Relaxed structures from a DFT study of these cases:
- a Ge dangling bond (backed by three Ge) with added F near the interface of Al2O3 on Ge(001)
- a Ge dangling bond (backed by three Ge) near the interface of Al2O3 on Ge(001)

They can include metastable forms and reference structures, such as a clean host or a free molecule. Learned potentials proposed many of the starting structures, and made any amorphous part.

A periodic cell (Al52FGe96H3O90), relaxed in HSE06:
242
Lattice="11.3521 0 0 0 11.3521 0 0.9681 0.4424 29.8057" pbc="T T T"
O 8.56 8.741 0.083
Ge 2.075 1.976 0.525
Ge 4.391 4.234 0.496
Ge 5.017 10.572 0.482
Ge 7.491 1.422 0.706
Ge 10.6 4.88 0.755
Ge 1.078 6.551 0.81
Ge 7.475 7.466 0.832
Ge 9.904 9.724 0.859
Ge 3.347 0.33 1.925
Ge 5.977 2.935 1.934
Ge 0.31 3.038 1.94
Ge 3.075 5.743 1.97
Ge 5.849 8.802 2.019
Ge 8.845 5.86 2.113
Ge 0.248 8.48 2.082
Ge 8.785 0.06 2.207
Ge 1.757 10.123 3.246
Ge 10.293 1.552 3.408
Ge 7.338 4.411 3.39
Ge 4.472 7.25 3.355
Ge 4.64 1.599 3.532
Ge 1.759 4.313 3.489
Ge 10.188 7.237 3.634
Ge 7.347 10.006 3.579
Ge 0.36 0.128 4.807
Ge 8.799 2.968 4.803
Ge 5.928 5.847 4.809
Ge 3.082 8.676 4.788
Ge 3.156 2.946 4.934
Ge 0.306 5.745 4.896
Ge 5.978 0.126 4.95
Ge 8.772 8.638 5.006
Ge 1.729 1.512 6.319
Ge 7.418 1.563 6.311
Ge 10.209 4.348 6.287
Ge 4.551 4.423 6.291
Ge 1.692 7.236 6.269
Ge 7.336 7.189 6.337
Ge 4.509 10.036 6.284
Ge 10.25 10.098 6.287
Ge 8.83 0.137 7.731
Ge 0.271 2.935 7.712
Ge 5.962 2.983 7.703
Ge 3.116 5.823 7.705
Ge 8.786 5.759 7.711
Ge 0.265 8.632 7.706
Ge 5.924 8.633 7.726
Ge 3.119 11.433 7.735
Ge 4.558 1.517 9.123
Ge 1.697 4.372 9.128
Ge 7.377 4.367 9.149
Ge 10.191 7.196 9.133
Ge 1.673 10.036 9.14
Ge 7.374 10.053 9.135
Ge 10.227 1.54 9.171
Ge 4.515 7.221 9.15
Ge 3.091 2.889 10.535
Ge 5.954 5.805 10.538
Ge 8.762 2.925 10.564
Ge 11.624 5.788 10.564
Ge 3.088 8.635 10.551
Ge 8.755 8.597 10.566
Ge 5.988 11.489 10.584
Ge 11.631 11.453 10.576
Ge 4.557 4.311 11.879
Ge 10.186 4.333 11.948
Ge 4.503 10.066 11.944
Ge 1.707 1.471 12.042
Ge 1.674 7.248 11.992
Ge 7.311 7.212 12.03
Ge 10.164 10.054 11.957
Ge 7.405 1.53 12.074
Ge 3.14 5.722 13.24
Ge 11.528 2.845 13.389
Ge 5.941 2.994 13.423
Ge 8.753 5.72 13.364
Ge 5.858 8.695 13.418
Ge 11.611 8.73 13.403
Ge 3.182 11.427 13.5
Ge 8.808 11.401 13.497
Ge 1.681 4.32 14.598
Ge 4.461 7.118 14.728
Ge 10.123 7.269 14.666
Ge 4.66 1.5 14.923
Ge 7.475 4.235 14.904
Ge 7.206 10.141 14.92
Ge 10.266 1.419 15.013
Ge 1.699 10.067 14.971
Ge 11.628 5.821 15.848
Ge 2.935 2.792 16.03
Ge 6.27 6.026 16.027
Ge 8.55 8.527 16.069
Ge 8.322 2.279 16.214
Ge 2.737 8.172 16.165
Ge 6.29 0.55 16.541
Ge 0.619 0.346 16.574
O 7.478 7.183 16.711
O 1.37 6.982 16.799
H 10.932 5.085 17.005
O 1.685 1.878 17.07
F 4.765 10.684 17.065
O 9.232 9.374 17.404
O 6.103 3.31 17.545
O 3.355 3.642 17.546
O 3.507 8.516 17.63
O 5.645 5.956 17.718
O 8.797 2.612 17.927
O 6.574 9.198 18.129
O 11.651 11 18.107
Al 4.92 4.362 18.199
O 6.348 0.877 18.373
Al 4.801 9.33 18.424
Al 1.777 3.186 18.575
Al 0.97 6.744 18.604
Al 6.58 7.418 18.568
Al 7.127 2.543 18.764
O 1.703 5.112 18.823
O 11.402 3.071 19.024
Al 8.436 9.307 18.993
O 1.219 8.31 19.186
O 10.74 6.179 19.358
O 8.145 7.54 19.399
Al 11.688 9.765 19.4
Al 9.872 2.212 19.559
O 5.126 7.878 19.562
O 4.481 10.549 19.73
O 4.41 4.731 19.8
O 10.081 9.125 19.888
Al 6.153 11.25 19.89
O 8.159 1.759 20.066
O 6.795 3.702 20.095
Al 11.132 4.564 20.092
O 7.766 10.543 20.056
O 2.51 3.011 20.193
Al 2.717 4.912 20.332
Al 9.787 7.399 20.356
O 10.267 0.704 20.597
O 9.668 3.731 20.641
O 1.396 10.707 20.656
O 2.958 6.571 21.05
Al 3.17 10.544 20.973
Al 5.608 4.441 21.167
Al 4.523 7.543 21.17
Al 8.421 0.367 21.304
Al 8.098 3.197 21.333
O 1.061 4.934 21.286
O 6.234 0.59 21.519
Al 11.646 0.431 21.627
O 5.617 6.16 21.618
O 8.785 6.931 21.836
O 11.178 7.347 21.756
O 3.469 0.703 21.928
Al 2.703 2.409 21.869
Al 1.407 6.578 21.932
O 3.595 9.055 21.901
O 4.492 3.368 22.055
O 6.332 8.456 22.172
O 0.97 1.892 22.308
Al 7.075 6.878 22.289
O 8.567 1.799 22.425
O 7.223 4.338 22.411
O 8.423 10.428 22.72
Al 5.044 0.737 22.807
Al 10.028 7.108 23.077
O 11.298 10.882 23.131
Al 6.855 9.7 23.244
O 2.554 3.243 23.513
O 1.767 6.625 23.586
O 5.266 10.493 23.605
Al 3.964 9.179 23.656
Al 4.273 3.486 23.815
Al 9.776 10.301 23.949
Al 0.873 2.688 24.033
O 7.377 6.455 23.999
Al 8.826 1.89 24.123
O 4.888 1.846 24.197
Al 7.098 4.602 24.153
O 9.969 8.495 24.169
O 10.381 5.815 24.263
O 10.279 2.898 24.351
O 4.474 7.732 24.408
O 5.266 4.818 24.527
Al 1.093 10.915 24.524
O 7.379 2.783 24.605
O 2.676 10.068 24.583
Al 12.131 5.923 24.731
O 7.129 9.095 24.939
O 9.064 11.656 24.933
O 1.306 1.236 25.04
O 0.826 4.232 25.183
Al 9.949 4.378 25.376
Al 4.883 6.409 25.419
Al 7.649 7.431 25.434
O 11.266 10.068 25.555
O 8.17 4.72 25.703
Al 5.209 1.473 25.948
Al 10.722 8.277 25.928
O 12.033 7.01 26.124
O 6.607 11.729 26.134
Al 3.276 10.16 26.337
O 3.743 0.607 26.383
Al 7.319 3.237 26.355
O 9.061 7.65 26.437
Al 6.456 9.995 26.364
O 6.324 6.883 26.504
O 2.759 3.12 26.641
Al 2.142 1.454 26.719
O 3.753 5.91 26.699
Al 8.431 11.723 26.675
O 5.652 2.972 26.766
O 8.482 2.153 27.015
Al 0.912 3.834 26.957
O 10.448 4.021 27.041
O 2.775 8.534 26.963
O 4.891 9.646 26.991
O 1.732 10.989 27.213
Al 2.148 6.86 27.259
O 7.963 10.012 27.351
Al 11.3 10.592 27.4
O 10.026 0.41 27.509
O 11.966 2.168 27.502
Al 3.452 4.374 27.593
O 10.728 8.939 27.636
Al 10.155 2.27 27.779
O 1.768 5.106 27.85
Al 9.007 8.694 27.961
Al 6.382 6.838 28.305
Al 3.867 8.637 28.447
O 6.257 5.21 28.921
O 7.989 7.501 28.912
H 5.545 10.512 28.94
O 2.638 1.369 29.006
O 2.525 7.347 28.972
Al 2.146 11.06 28.985
O 5.226 7.799 29.081
H 10.991 5.034 29.187
O 11.78 10.81 29.29
O 3.954 3.792 29.367
O 9.655 2.551 29.468
O 3.284 9.932 29.48
O 7.308 0.745 29.743

A periodic cell (Al52Ge96H4O90), relaxed in r2SCAN:
242
Lattice="11.3521 0 0 0 11.3521 0 0.9681 0.4424 29.8057" pbc="T T T"
O 8.518 8.774 0.095
Ge 5.021 10.577 0.437
Ge 2.071 1.967 0.526
Ge 4.402 4.238 0.483
Ge 7.494 1.423 0.706
Ge 10.595 4.88 0.731
Ge 1.075 6.543 0.815
Ge 7.465 7.462 0.833
Ge 9.884 9.725 0.88
Ge 3.357 0.326 1.902
Ge 5.982 2.941 1.92
Ge 0.3 3.037 1.918
Ge 3.081 5.743 1.958
Ge 5.831 8.802 1.988
Ge 8.851 5.862 2.099
Ge 0.245 8.478 2.072
Ge 8.778 0.065 2.213
Ge 1.761 10.124 3.224
Ge 4.47 7.254 3.339
Ge 10.293 1.558 3.395
Ge 7.346 4.415 3.373
Ge 4.645 1.599 3.507
Ge 1.763 4.308 3.466
Ge 10.193 7.235 3.623
Ge 7.337 9.999 3.554
Ge 0.369 0.136 4.784
Ge 8.808 2.977 4.786
Ge 5.938 5.854 4.787
Ge 3.087 8.683 4.769
Ge 5.988 0.132 4.92
Ge 3.165 2.946 4.908
Ge 0.319 5.747 4.874
Ge 8.774 8.642 4.982
Ge 1.703 7.241 6.245
Ge 4.524 10.049 6.25
Ge 1.742 1.517 6.294
Ge 7.426 1.565 6.281
Ge 4.561 4.426 6.26
Ge 10.224 4.356 6.261
Ge 7.349 7.194 6.314
Ge 10.257 10.104 6.256
Ge 8.846 0.15 7.699
Ge 0.288 2.946 7.681
Ge 5.979 2.99 7.671
Ge 3.133 5.83 7.674
Ge 8.808 5.769 7.681
Ge 0.277 8.641 7.671
Ge 5.939 8.648 7.688
Ge 3.146 11.448 7.701
Ge 4.573 1.539 9.098
Ge 10.246 1.554 9.133
Ge 1.713 4.386 9.096
Ge 7.404 4.369 9.107
Ge 4.539 7.234 9.106
Ge 10.211 7.204 9.104
Ge 1.705 10.042 9.084
Ge 7.391 10.062 9.096
Ge 3.114 2.926 10.512
Ge 8.796 2.945 10.534
Ge 5.993 5.822 10.477
Ge 11.647 5.799 10.538
Ge 3.098 8.632 10.501
Ge 8.781 8.613 10.524
Ge 6.011 11.503 10.541
Ge 11.68 11.474 10.503
Ge 4.582 4.376 11.834
Ge 10.216 4.35 11.938
Ge 4.511 10.07 11.87
Ge 10.236 10.068 11.864
Ge 1.711 1.502 11.995
Ge 7.433 1.547 12.025
Ge 7.352 7.201 11.981
Ge 1.7 7.253 11.968
Ge 3.178 5.76 13.244
Ge 5.954 3.034 13.343
Ge 5.867 8.672 13.313
Ge 11.558 2.867 13.391
Ge 8.799 5.742 13.367
Ge 11.619 8.734 13.352
Ge 3.172 11.429 13.407
Ge 8.913 11.421 13.382
Ge 1.761 4.31 14.601
Ge 4.501 7.169 14.742
Ge 10.183 7.287 14.694
Ge 7.318 10.086 14.672
Ge 4.682 1.488 14.765
Ge 7.476 4.248 14.868
Ge 1.688 10.092 14.898
Ge 10.269 1.441 15.008
Ge 11.755 5.868 15.847
Ge 3.014 2.748 16.03
Ge 6.285 6.028 15.999
Ge 6.513 0.565 16.054
Ge 8.55 8.55 16.052
Ge 8.313 2.322 16.203
Ge 2.799 8.306 16.157
Ge 0.63 0.343 16.555
O 7.491 7.187 16.702
O 1.495 7.037 16.836
H 11.049 5.155 17.014
O 1.729 1.853 17.06
O 9.096 9.483 17.395
H 6.06 0.383 17.511
O 6.198 3.297 17.512
O 3.399 3.613 17.549
O 3.556 9.131 17.462
O 5.639 5.931 17.689
O 8.727 2.437 17.95
O 11.675 10.971 18.085
Al 4.977 4.298 18.204
O 6.444 9.137 18.156
Al 1.803 3.161 18.568
Al 0.998 6.743 18.619
Al 6.56 7.355 18.557
Al 4.761 9.182 18.684
O 1.732 5.106 18.83
Al 7.007 2.481 18.896
O 11.406 3.064 18.978
Al 8.345 9.342 19.005
O 5.786 1.263 19.176
O 1.275 8.316 19.203
O 10.751 6.188 19.344
O 8.112 7.555 19.395
Al 11.689 9.76 19.404
Al 9.862 2.204 19.53
O 5.034 7.695 19.593
O 4.45 4.698 19.805
O 10.056 9.132 19.846
O 4.439 10.408 19.912
O 8.175 1.761 20.145
O 6.897 3.814 20.102
Al 11.156 4.558 20.075
O 7.672 10.592 20.066
O 2.51 2.994 20.201
Al 6.017 11.296 20.209
Al 2.753 4.89 20.345
Al 9.77 7.407 20.345
O 10.293 0.67 20.565
O 9.716 3.716 20.647
O 1.36 10.683 20.695
O 2.976 6.531 21.102
Al 3.096 10.482 21.09
Al 5.651 4.426 21.191
Al 8.553 0.329 21.298
O 1.066 4.921 21.287
Al 4.527 7.513 21.293
Al 8.152 3.2 21.362
Al 11.633 0.427 21.66
O 5.635 6.134 21.697
O 11.165 7.334 21.734
O 8.759 6.978 21.835
Al 2.701 2.402 21.88
Al 1.399 6.563 21.941
O 3.424 0.662 22.022
O 3.502 8.993 22.007
O 6.208 11.516 21.98
O 4.512 3.349 22.075
O 6.229 8.5 22.137
O 0.952 1.899 22.315
Al 7.058 6.954 22.32
O 8.6 1.758 22.454
O 7.252 4.281 22.459
O 8.488 10.373 22.668
Al 4.88 0.611 23.072
Al 10.022 7.101 23.073
Al 6.746 9.889 23.099
O 11.259 10.89 23.16
O 2.539 3.256 23.511
O 1.722 6.662 23.603
Al 4.259 3.491 23.831
Al 3.84 9.08 23.766
O 5.091 10.391 23.881
Al 0.855 2.692 24.045
O 7.369 6.468 24.004
Al 9.73 10.273 23.975
Al 8.791 1.875 24.159
Al 7.1 4.598 24.177
O 9.988 8.471 24.179
O 4.806 1.854 24.31
O 10.361 5.794 24.258
O 10.252 2.886 24.39
O 4.421 7.615 24.399
O 5.275 4.79 24.56
O 2.566 10.017 24.646
Al 1.027 10.913 24.566
O 7.339 2.76 24.655
Al 12.107 5.919 24.744
O 7.132 9.162 24.845
O 8.999 11.635 24.96
O 1.288 1.235 25.055
O 0.826 4.228 25.195
Al 9.922 4.378 25.397
Al 7.629 7.513 25.393
Al 4.897 6.364 25.452
O 11.193 10.077 25.592
O 8.149 4.716 25.73
Al 10.71 8.266 25.95
Al 5.152 1.502 26.054
O 6.556 0.413 26.189
O 12.013 6.986 26.156
Al 6.409 10.011 26.282
O 3.709 0.583 26.445
Al 7.284 3.248 26.399
O 9.035 7.669 26.425
Al 3.239 10.146 26.369
O 6.328 6.92 26.492
O 2.757 3.092 26.634
Al 2.11 1.439 26.743
O 3.775 5.885 26.734
Al 8.383 11.725 26.717
O 5.601 3.019 26.85
Al 0.909 3.83 26.972
O 2.761 8.505 26.972
O 4.875 9.618 26.983
O 8.447 2.163 27.068
O 10.44 4.028 27.061
O 1.69 10.969 27.233
Al 2.149 6.824 27.277
O 7.911 9.999 27.327
Al 11.258 10.584 27.437
O 9.986 0.408 27.548
O 11.946 2.162 27.518
Al 3.499 4.323 27.588
O 10.71 8.92 27.673
Al 10.137 2.274 27.798
O 1.79 5.074 27.869
Al 8.973 8.7 27.952
Al 6.389 6.844 28.294
Al 3.876 8.622 28.446
O 6.258 5.202 28.89
O 7.995 7.487 28.908
H 5.548 10.538 28.886
O 2.631 1.361 29.001
O 2.54 7.329 28.981
Al 2.13 11.049 29
O 5.237 7.795 29.1
H 10.982 5.052 29.163
O 11.761 10.822 29.314
O 3.968 3.771 29.37
O 9.678 2.571 29.498
O 3.282 9.922 29.475
O 7.329 0.744 29.701
